Relaxed point defects in Ti4Ta2C5 (C2/m)

Each is one defect in a periodic cell, named by the atoms that it adds and removes. Nearby atoms may have rearranged, and its site needn't be the most stable one. Unless it was free, the lattice is the bulk crystal's, which may come from another functional.

One interstitial Si atom (C30SiTa12Ti24), relaxed in r2SCAN with the lattice free:
67
Lattice="-8.1143 4.6828 0.0073 0 -9.3656 0 -3.6556 0 10.1145" pbc="T T T"
Ta -4.366 -4.683 1.145
Ti -1.87 -6.356 1.237
Ti -7.301 -2.971 1.234
Ti -1.87 -3.009 1.237
Ti -4.559 -1.655 1.223
Ta -7.107 0 1.172
Ta -1.723 0 1.162
Ti -4.559 1.655 1.223
Ti -7.301 2.971 1.234
C -0.955 -7.772 2.523
C -3.593 -6.276 2.519
Si -6.331 -4.683 2.525
C -3.593 -3.089 2.519
C -0.955 -1.593 2.523
C -6.331 -1.544 2.525
C -6.331 1.544 2.525
Ti -2.678 -7.692 3.806
Ti -5.361 -6.395 3.816
Ti -5.361 -2.971 3.816
Ti -8.103 -1.655 3.827
Ti -2.678 -1.674 3.806
Ti -8.103 1.655 3.827
Ta -8.296 -4.683 3.905
Ta -2.825 -4.683 3.88
Ta -5.555 0 3.877
C -1.84 -6.25 5.054
C -4.516 -4.683 5.085
C -7.268 -3.098 5.09
C -1.84 -3.115 5.054
C -4.534 -1.542 5.084
C -7.253 0 5.057
C -1.884 0 5.087
C -4.534 1.542 5.084
C -7.268 3.098 5.09
Ta -8.947 0 6.25
Ti -3.702 -6.358 6.296
Ta -6.233 -4.683 6.254
Ti -9.116 -3.008 6.312
Ti -3.702 -3.007 6.296
Ti -6.411 -1.673 6.304
Ta -3.547 0 6.264
Ti -6.411 1.673 6.304
Ti -9.116 3.008 6.312
C -2.75 -7.79 7.586
C -5.454 -6.258 7.57
C -5.454 -3.107 7.57
C -8.159 -1.573 7.582
C -2.75 -1.576 7.586
C -8.159 1.573 7.582
Ti -4.502 -7.69 8.86
Ti -7.202 -6.358 8.852
Ta -10.085 -4.683 8.91
Ta -4.657 -4.683 8.892
Ti -7.202 -3.008 8.852
Ti -9.907 -1.673 8.86
Ti -4.502 -1.676 8.86
Ta -7.371 0 8.914
Ti -9.907 1.673 8.86
C -6.363 -7.798 10.102
C -3.67 -6.225 10.072
C -6.32 -4.683 10.07
C -9.05 -3.098 10.074
C -3.67 -3.14 10.072
C -6.363 -1.567 10.102
C -9.065 0 10.107
C -3.687 0 10.072
C -9.05 3.098 10.074
